Relaxed surfaces of RhCu11As12Ca12 (P-62m)

Miller indices refer to the conventional cell with roughly a = 7.2 Å, c = 16.1 Å. A slab's termination, or an adsorbate's site, needn't be the most stable one. Unless it was free, the lattice is the bulk crystal's, which may come from another functional.

A (11-24) slab (36 As, 36 Ca, 33 Cu and 3 Rh atoms), relaxed in RPBE with the first 36 atoms held:
108
Lattice="12.6638 0 0 0 22.035 0 0 0 21.4762" pbc="T T F"
Cu 4.214 7.625 10.249
Cu 8.45 7.625 10.249
As 2.145 13.153 10.245
As 10.518 13.153 10.245
As 2.112 2.123 10.259
As 6.332 2.121 10.261
As 10.552 2.123 10.259
Cu 0 7.617 10.258
As 6.332 13.113 10.29
Cu 0 18.651 10.273
Cu 4.214 18.66 10.264
Cu 8.45 18.66 10.264
Ca 0 4.468 10.711
Ca 4.22 4.468 10.712
Ca 8.443 4.468 10.712
Ca 2.051 10.013 10.698
Ca 10.613 10.013 10.698
Ca 4.281 15.503 10.681
Ca 8.383 15.503 10.681
Ca 2.111 21.002 10.72
Ca 6.332 21.003 10.719
Ca 10.552 21.002 10.72
Ca 6.332 9.945 10.775
Ca 0 15.435 10.759
As 6.332 6.754 11.111
Cu 0 1.313 11.171
Cu 4.221 1.313 11.171
Cu 8.443 1.313 11.171
As 2.111 6.802 11.153
As 10.553 6.802 11.153
Rh 0 12.331 11.171
Cu 4.221 12.331 11.171
Cu 8.443 12.331 11.171
As 2.111 17.86 11.189
As 6.332 17.908 11.231
As 10.553 17.86 11.189
As 0 4.523 7.568
As 4.221 4.524 7.562
As 8.443 4.524 7.562
Cu 2.11 9.787 7.598
Cu 6.332 9.789 7.641
Cu 10.554 9.787 7.598
As 4.191 15.478 7.581
As 8.473 15.478 7.581
As 0 15.563 7.6
Cu 2.11 20.83 7.618
Cu 6.332 20.801 7.612
Cu 10.554 20.83 7.618
Ca 2.108 6.657 7.948
Ca 6.332 6.657 7.946
Ca 10.555 6.657 7.948
Ca 2.083 17.686 8.037
Ca 10.58 17.686 8.037
Ca 4.263 12.415 8.113
Ca 8.401 12.415 8.113
Ca 6.332 17.648 8.092
Ca 0 1.496 8.152
Ca 4.224 1.494 8.151
Ca 8.44 1.494 8.151
As 0 9.141 8.239
As 4.216 9.207 8.301
As 8.448 9.207 8.301
Ca 0 12.377 8.255
As 0 20.292 8.344
As 4.219 20.274 8.331
As 8.445 20.274 8.331
Cu 2.112 3.708 8.391
Cu 6.332 3.707 8.392
Cu 10.552 3.708 8.391
Rh 6.332 14.624 8.356
Cu 2.084 14.679 8.36
Cu 10.58 14.679 8.36
Cu 2.124 5.236 13.021
Cu 6.332 5.204 13.002
Cu 10.54 5.236 13.021
As 4.233 10.679 12.964
As 8.431 10.679 12.964
Cu 2.111 16.243 13.038
Cu 6.332 16.209 13.039
Cu 10.552 16.243 13.038
As 0 10.691 13.083
As 0 21.714 13.098
As 4.222 21.703 13.093
As 8.442 21.703 13.093
Ca 0 7.471 13.284
Ca 4.317 7.55 13.281
Ca 8.347 7.55 13.281
Ca 4.215 18.446 13.309
Ca 8.449 18.446 13.309
Ca 0 18.474 13.305
Ca 2.039 13.267 13.398
Ca 10.625 13.267 13.398
Ca 2.11 2.279 13.476
Ca 6.332 2.263 13.483
Ca 10.554 2.279 13.476
Ca 6.332 13.181 13.534
As 0 4.38 13.823
As 4.225 4.374 13.829
As 8.439 4.374 13.829
Cu 2.133 10.064 13.805
Cu 10.531 10.064 13.805
As 4.217 15.398 13.842
As 8.447 15.398 13.842
Cu 6.332 21.146 13.805
Cu 2.111 21.155 13.804
Cu 10.553 21.155 13.804
Rh 6.332 10.117 13.946
As 0 15.498 13.935

A (11-24) slab (36 As, 36 Ca, 33 Cu and 3 Rh atoms), relaxed in RPBE with the first 60 atoms held:
108
Lattice="12.6638 0 0 0 22.035 0 0 0 21.4762" pbc="T T F"
As 0 4.523 6.318
As 4.221 4.524 6.312
As 8.443 4.524 6.312
Cu 2.11 9.787 6.348
Cu 10.554 9.787 6.348
As 4.191 15.478 6.331
As 8.473 15.478 6.331
Cu 6.332 9.789 6.391
As 0 15.563 6.35
Cu 2.11 20.83 6.368
Cu 6.332 20.801 6.362
Cu 10.554 20.83 6.368
Ca 2.108 6.657 6.698
Ca 6.332 6.657 6.696
Ca 10.555 6.657 6.698
Ca 6.332 17.648 6.842
Ca 2.083 17.686 6.787
Ca 10.58 17.686 6.787
Ca 0 1.496 6.902
Ca 4.224 1.494 6.901
Ca 8.44 1.494 6.901
Ca 4.263 12.415 6.863
Ca 8.401 12.415 6.863
As 0 9.141 6.989
Ca 0 12.377 7.005
Cu 2.112 3.708 7.141
Cu 6.332 3.707 7.142
Cu 10.552 3.708 7.141
As 4.216 9.207 7.051
As 8.448 9.207 7.051
Rh 6.332 14.624 7.106
Cu 2.084 14.679 7.11
Cu 10.58 14.679 7.11
As 0 20.292 7.094
As 4.219 20.274 7.081
As 8.445 20.274 7.081
As 2.112 2.123 9.009
As 6.332 2.121 9.011
As 10.552 2.123 9.009
Cu 0 7.617 9.008
Cu 4.214 7.625 8.999
Cu 8.45 7.625 8.999
As 6.332 13.113 9.04
As 2.145 13.153 8.995
As 10.518 13.153 8.995
Cu 0 18.651 9.023
Cu 4.214 18.66 9.014
Cu 8.45 18.66 9.014
Ca 2.051 10.013 9.448
Ca 10.613 10.013 9.448
Ca 4.281 15.503 9.431
Ca 8.383 15.503 9.431
Ca 0 4.468 9.461
Ca 4.22 4.468 9.462
Ca 8.443 4.468 9.462
Ca 6.332 9.945 9.525
Ca 0 15.435 9.509
Ca 2.111 21.002 9.47
Ca 6.332 21.003 9.469
Ca 10.552 21.002 9.47
As 6.332 6.831 9.828
As 2.114 6.889 9.897
As 10.55 6.889 9.897
As 2.111 17.937 9.922
As 10.553 17.937 9.922
As 6.332 17.958 9.941
Cu 0 1.307 10
Cu 4.222 1.303 10.002
Cu 8.442 1.303 10.002
Rh 0 12.296 9.993
Cu 4.202 12.326 10.002
Cu 8.462 12.326 10.002
Cu 6.332 5.24 11.707
Cu 2.125 5.274 11.738
Cu 10.539 5.274 11.738
As 4.241 10.684 11.759
As 8.422 10.684 11.759
Cu 6.332 16.24 11.758
Cu 2.112 16.278 11.753
Cu 10.551 16.278 11.753
As 0 10.692 11.898
As 0 21.731 11.89
As 4.223 21.713 11.884
As 8.441 21.713 11.884
Ca 0 7.493 12.037
Ca 4.325 7.568 12.033
Ca 8.339 7.568 12.033
Ca 0 18.5 12.052
Ca 4.22 18.465 12.051
Ca 8.444 18.465 12.051
Ca 2.11 2.317 12.24
Ca 6.332 2.299 12.248
Ca 10.554 2.317 12.24
Ca 2.029 13.297 12.165
Ca 10.634 13.297 12.165
Ca 6.332 13.21 12.294
As 0 4.415 12.554
As 4.227 4.409 12.558
As 8.437 4.409 12.558
Cu 2.14 10.075 12.581
Cu 10.524 10.075 12.581
As 4.217 15.428 12.571
As 8.447 15.428 12.571
Cu 2.11 21.174 12.582
Cu 6.332 21.158 12.581
Cu 10.553 21.174 12.582
Rh 6.332 10.114 12.742
As 0 15.533 12.661

A (11-24) slab (36 As, 36 Ca, 33 Cu and 3 Rh atoms), relaxed in RPBE with the first 60 atoms held:
108
Lattice="12.6638 0 0 0 22.035 0 0 0 21.4762" pbc="T T F"
Rh 6.332 10.117 6.28
As 0 15.498 6.292
As 0 4.38 6.403
As 4.225 4.374 6.397
As 8.439 4.374 6.397
Cu 2.133 10.064 6.422
Cu 10.531 10.064 6.422
As 4.217 15.398 6.385
As 8.447 15.398 6.385
Cu 6.332 21.146 6.421
Cu 2.111 21.155 6.422
Cu 10.553 21.155 6.422
Ca 6.332 2.263 6.743
Ca 6.332 13.181 6.692
Ca 2.11 2.279 6.751
Ca 10.554 2.279 6.751
Ca 2.039 13.267 6.828
Ca 10.625 13.267 6.828
Ca 0 7.471 6.942
Ca 4.317 7.55 6.945
Ca 8.347 7.55 6.945
Ca 4.215 18.446 6.917
Ca 8.449 18.446 6.917
Ca 0 18.474 6.922
As 0 10.691 7.143
As 0 21.714 7.129
As 4.222 21.703 7.133
As 8.442 21.703 7.133
Cu 2.124 5.236 7.205
Cu 6.332 5.204 7.225
Cu 10.54 5.236 7.205
Cu 2.111 16.243 7.188
Cu 6.332 16.209 7.187
Cu 10.552 16.243 7.188
As 4.233 10.679 7.262
As 8.431 10.679 7.262
As 2.111 17.86 9.037
As 6.332 17.908 8.995
As 10.553 17.86 9.037
Cu 0 1.313 9.055
Cu 4.221 1.313 9.055
Cu 8.443 1.313 9.055
As 2.111 6.802 9.073
As 6.332 6.754 9.115
As 10.553 6.802 9.073
Rh 0 12.331 9.055
Cu 4.221 12.331 9.055
Cu 8.443 12.331 9.055
Ca 0 4.468 9.515
Ca 4.22 4.468 9.514
Ca 8.443 4.468 9.514
Ca 6.332 9.945 9.451
Ca 2.051 10.013 9.528
Ca 10.613 10.013 9.528
Ca 0 15.435 9.468
Ca 4.281 15.503 9.545
Ca 8.383 15.503 9.545
Ca 2.111 21.002 9.507
Ca 6.332 21.003 9.508
Ca 10.552 21.002 9.507
As 2.111 2.016 9.958
As 6.332 2.014 9.961
As 10.553 2.016 9.958
Cu 4.212 7.641 10.049
Cu 8.452 7.641 10.049
As 2.153 13.115 10.005
As 6.332 13.095 9.953
As 10.511 13.115 10.005
Cu 0 18.659 10.017
Cu 4.216 18.678 10.014
Cu 8.448 18.678 10.014
Cu 0 7.622 10.061
Cu 2.112 3.665 11.794
Cu 6.332 3.664 11.796
Cu 10.552 3.665 11.794
Rh 6.332 14.619 11.875
Cu 2.085 14.665 11.869
Cu 10.579 14.665 11.869
As 0 20.275 11.919
As 4.219 20.257 11.934
As 8.445 20.257 11.934
As 0 9.13 12.035
As 4.218 9.197 11.966
As 8.446 9.197 11.966
Ca 0 12.367 11.983
Ca 0 1.466 12.075
Ca 4.222 1.463 12.076
Ca 8.442 1.463 12.076
Ca 4.267 12.402 12.124
Ca 8.397 12.402 12.124
Ca 6.332 17.642 12.146
Ca 2.084 17.675 12.2
Ca 10.579 17.675 12.2
Ca 2.111 6.621 12.292
Ca 6.332 6.621 12.283
Ca 10.553 6.621 12.292
As 0 4.489 12.631
As 4.221 4.487 12.637
As 8.443 4.487 12.637
Cu 6.332 9.772 12.616
As 4.19 15.468 12.647
As 8.474 15.468 12.647
As 0 15.55 12.627
Cu 2.109 20.819 12.629
Cu 6.332 20.794 12.632
Cu 10.554 20.819 12.629
Cu 2.111 9.77 12.652
Cu 10.553 9.77 12.652

A (11-24) slab with C added as an adsorbate (36 As, 1 C, 36 Ca, 33 Cu and 3 Rh atoms), relaxed in RPBE with the first 60 atoms held:
109
Lattice="12.6638 0 0 0 22.035 0 0 0 21.4762" pbc="T T F"
As 0 4.523 6.318
As 4.221 4.524 6.312
As 8.443 4.524 6.312
Cu 2.11 9.787 6.348
Cu 10.554 9.787 6.348
As 4.191 15.478 6.331
As 8.473 15.478 6.331
Cu 6.332 9.789 6.391
As 0 15.563 6.35
Cu 2.11 20.83 6.368
Cu 6.332 20.801 6.362
Cu 10.554 20.83 6.368
Ca 2.108 6.657 6.698
Ca 6.332 6.657 6.696
Ca 10.555 6.657 6.698
Ca 6.332 17.648 6.842
Ca 2.083 17.686 6.787
Ca 10.58 17.686 6.787
Ca 0 1.496 6.902
Ca 4.224 1.494 6.901
Ca 8.44 1.494 6.901
Ca 4.263 12.415 6.863
Ca 8.401 12.415 6.863
As 0 9.141 6.989
Ca 0 12.377 7.005
Cu 2.112 3.708 7.141
Cu 6.332 3.707 7.142
Cu 10.552 3.708 7.141
As 4.216 9.207 7.051
As 8.448 9.207 7.051
Rh 6.332 14.624 7.106
Cu 2.084 14.679 7.11
Cu 10.58 14.679 7.11
As 0 20.292 7.094
As 4.219 20.274 7.081
As 8.445 20.274 7.081
As 2.112 2.123 9.009
As 6.332 2.121 9.011
As 10.552 2.123 9.009
Cu 0 7.617 9.008
Cu 4.214 7.625 8.999
Cu 8.45 7.625 8.999
As 6.332 13.113 9.04
As 2.145 13.153 8.995
As 10.518 13.153 8.995
Cu 0 18.651 9.023
Cu 4.214 18.66 9.014
Cu 8.45 18.66 9.014
Ca 2.051 10.013 9.448
Ca 10.613 10.013 9.448
Ca 4.281 15.503 9.431
Ca 8.383 15.503 9.431
Ca 0 4.468 9.461
Ca 4.22 4.468 9.462
Ca 8.443 4.468 9.462
Ca 6.332 9.945 9.525
Ca 0 15.435 9.509
Ca 2.111 21.002 9.47
Ca 6.332 21.003 9.469
Ca 10.552 21.002 9.47
As 6.332 6.843 9.85
As 2.118 6.902 9.914
As 10.546 6.903 9.916
As 2.11 17.941 9.918
As 10.554 17.941 9.919
As 6.332 17.978 9.94
Cu 0 1.308 9.993
Cu 4.221 1.311 10.005
Cu 8.443 1.31 10.005
Rh 0 12.254 10.027
Cu 4.222 12.319 9.971
Cu 8.441 12.319 9.971
Cu 2.109 5.232 11.729
Cu 6.332 5.187 11.698
Cu 10.554 5.234 11.73
Cu 2.107 16.291 11.752
Cu 6.331 16.299 11.753
Cu 10.555 16.293 11.753
As -0.001 10.619 11.928
As 4.255 10.859 11.9
As 8.409 10.863 11.903
As 0 21.726 11.885
As 4.221 21.705 11.879
As 8.442 21.706 11.879
Ca 0.003 7.486 12.043
Ca 0.001 18.505 12.046
Ca 4.208 18.486 12.046
Ca 8.454 18.488 12.046
Ca 4.277 7.414 12.107
Ca 8.385 7.413 12.105
Ca 2.098 2.276 12.238
Ca 6.331 2.258 12.24
Ca 10.566 2.277 12.24
Ca 2.017 13.315 12.161
Ca 10.644 13.315 12.156
Ca 6.332 13.369 12.286
As 4.216 4.338 12.527
As 8.448 4.338 12.528
As 0 4.393 12.561
Cu 2.157 10.119 12.556
Cu 10.506 10.115 12.552
As 4.214 15.466 12.57
As 8.448 15.468 12.571
Cu 6.332 21.148 12.577
Cu 2.11 21.164 12.58
Cu 10.554 21.164 12.58
As -0.001 15.539 12.658
Rh 6.334 9.889 12.762
C 6.332 8.333 13.436

A (11-24) slab with C added as an adsorbate (36 As, 1 C, 36 Ca, 33 Cu and 3 Rh atoms), relaxed in RPBE with the first 60 atoms held:
109
Lattice="12.6638 0 0 0 22.035 0 0 0 21.4762" pbc="T T F"
Rh 6.332 10.117 6.28
As 0 15.498 6.292
As 0 4.38 6.403
As 4.225 4.374 6.397
As 8.439 4.374 6.397
Cu 2.133 10.064 6.422
Cu 10.531 10.064 6.422
As 4.217 15.398 6.385
As 8.447 15.398 6.385
Cu 6.332 21.146 6.421
Cu 2.111 21.155 6.422
Cu 10.553 21.155 6.422
Ca 6.332 2.263 6.743
Ca 6.332 13.181 6.692
Ca 2.11 2.279 6.751
Ca 10.554 2.279 6.751
Ca 2.039 13.267 6.828
Ca 10.625 13.267 6.828
Ca 0 7.471 6.942
Ca 4.317 7.55 6.945
Ca 8.347 7.55 6.945
Ca 4.215 18.446 6.917
Ca 8.449 18.446 6.917
Ca 0 18.474 6.922
As 0 10.691 7.143
As 0 21.714 7.129
As 4.222 21.703 7.133
As 8.442 21.703 7.133
Cu 2.124 5.236 7.205
Cu 6.332 5.204 7.225
Cu 10.54 5.236 7.205
Cu 2.111 16.243 7.188
Cu 6.332 16.209 7.187
Cu 10.552 16.243 7.188
As 4.233 10.679 7.262
As 8.431 10.679 7.262
As 2.111 17.86 9.037
As 6.332 17.908 8.995
As 10.553 17.86 9.037
Cu 0 1.313 9.055
Cu 4.221 1.313 9.055
Cu 8.443 1.313 9.055
As 2.111 6.802 9.073
As 6.332 6.754 9.115
As 10.553 6.802 9.073
Rh 0 12.331 9.055
Cu 4.221 12.331 9.055
Cu 8.443 12.331 9.055
Ca 0 4.468 9.515
Ca 4.22 4.468 9.514
Ca 8.443 4.468 9.514
Ca 6.332 9.945 9.451
Ca 2.051 10.013 9.528
Ca 10.613 10.013 9.528
Ca 0 15.435 9.468
Ca 4.281 15.503 9.545
Ca 8.383 15.503 9.545
Ca 2.111 21.002 9.507
Ca 6.332 21.003 9.508
Ca 10.552 21.002 9.507
As 2.111 2.015 9.962
As 6.332 2.02 9.96
As 10.555 2.019 9.96
Cu 4.211 7.642 10.05
As 2.137 13.087 9.964
As 6.311 13.127 9.982
As 10.518 13.12 9.995
Cu 0.005 18.652 10.036
Cu 4.225 18.703 9.995
Cu 8.464 18.704 9.99
Cu 0.001 7.625 10.062
Cu 8.451 7.651 10.051
Cu 2.112 3.671 11.794
Cu 6.333 3.678 11.794
Cu 10.555 3.676 11.793
Cu 2.196 14.697 11.801
Cu 10.574 14.705 11.849
As 8.441 9.242 11.944
As 0.022 20.244 11.944
As 4.25 20.271 11.913
As 8.463 20.32 11.904
As 12.66 9.13 12.039
As 4.215 9.191 11.973
Ca 0.001 12.381 11.97
Rh 6.055 14.789 11.976
Ca 0.003 1.466 12.077
Ca 4.224 1.478 12.078
Ca 8.447 1.488 12.078
Ca 4.248 12.373 12.054
Ca 8.338 12.553 12.099
C 4.072 15.101 12.196
Ca 10.59 17.649 12.25
Ca 6.527 17.819 12.198
Ca 2.109 6.627 12.293
Ca 6.333 6.638 12.283
Ca 10.555 6.637 12.291
Ca 2.185 17.624 12.268
As 0.001 4.489 12.635
As 4.221 4.494 12.639
As 8.445 4.502 12.636
Cu 6.329 9.795 12.614
Cu 10.548 9.784 12.649
As 0.075 15.509 12.586
As 8.451 15.582 12.617
Cu 2.136 20.791 12.624
Cu 10.579 20.818 12.627
Cu 6.349 20.901 12.609
Cu 2.107 9.774 12.656
As 4.659 15.97 13.739
